Relaxed structures: P63/mmc Zn(0001) on Pm-3m NbRh3(111)

4 cells of Zn(0001) on 1 of NbRh3(111), with [1-210] along [10-1]; the film is strained by +3.9% and +3.9% in the plane and −8.2% along its normal. The learned potential PET-MAD placed the film on the substrate, for up to three pairs of terminations. DFT then relaxed up to 6 Å on each side of the interface, with the rest of the substrate held and the rest of the film rigid, and the same atoms of each slab alone.

The interface (Nb6Rh18Zn20), relaxed in r2SCAN+rVV10:
44
Lattice="5.4584 0 0 -2.7292 4.7271 0 0 0 35.84" pbc="T T F"
Rh 0.001 1.598 6.963
Rh -1.35 3.929 6.96
Rh 1.344 3.933 6.96
Nb 2.73 1.577 7.061
Nb -0.005 3.155 9.063
Rh 1.36 0.788 9.167
Rh 4.095 0.787 9.168
Rh 2.728 3.155 9.167
Nb 0 0 11.387
Rh 2.729 0 11.387
Rh -1.365 2.364 11.387
Rh 1.365 2.364 11.387
Nb 2.733 1.573 13.543
Rh 0 1.578 13.603
Rh -1.363 3.938 13.602
Rh 1.362 3.938 13.603
Rh 1.372 0.793 15.815
Rh 4.086 0.791 15.819
Rh 2.728 3.141 15.815
Nb 0 3.151 15.945
Nb -2.719 4.72 17.872
Rh 2.732 0.018 18.081
Rh 1.386 2.35 18.078
Rh 4.078 2.351 18.081
Zn 0.008 3.145 20.127
Zn 1.377 0.787 20.212
Zn 4.094 0.786 20.209
Zn 2.736 3.138 20.212
Zn -2.722 4.72 22.337
Zn -1.35 2.363 22.37
Zn 1.363 2.362 22.362
Zn 0.006 4.711 22.369
Zn 1.368 0.783 24.543
Zn 4.098 0.783 24.543
Zn 0.004 3.147 24.543
Zn 2.733 3.147 24.543
Zn 1.367 2.358 26.72
Zn 4.096 2.358 26.72
Zn 0.002 4.722 26.72
Zn 2.731 4.722 26.72
Zn 1.362 0.783 28.98
Zn 4.092 0.783 28.98
Zn -0.002 3.147 28.98
Zn 2.727 3.147 28.98

The strained slab of P63/mmc Zn(0001) alone (Zn20), relaxed in r2SCAN+rVV10:
20
Lattice="5.4584 0 0 -2.7292 4.7271 0 0 0 22.4" pbc="T T F"
Zn 1.359 0.779 6.642
Zn 4.088 0.779 6.642
Zn -0.005 3.143 6.642
Zn 2.724 3.143 6.642
Zn 1.361 2.354 8.956
Zn 4.091 2.354 8.956
Zn -0.003 4.718 8.956
Zn 2.726 4.718 8.956
Zn 1.362 0.778 11.201
Zn 4.091 0.778 11.201
Zn -0.003 3.142 11.201
Zn 2.726 3.142 11.201
Zn 1.36 2.353 13.377
Zn 4.089 2.353 13.377
Zn -0.005 4.717 13.377
Zn 2.724 4.717 13.377
Zn 1.356 0.778 15.637
Zn 4.085 0.778 15.637
Zn -0.009 3.142 15.637
Zn 2.72 3.142 15.637
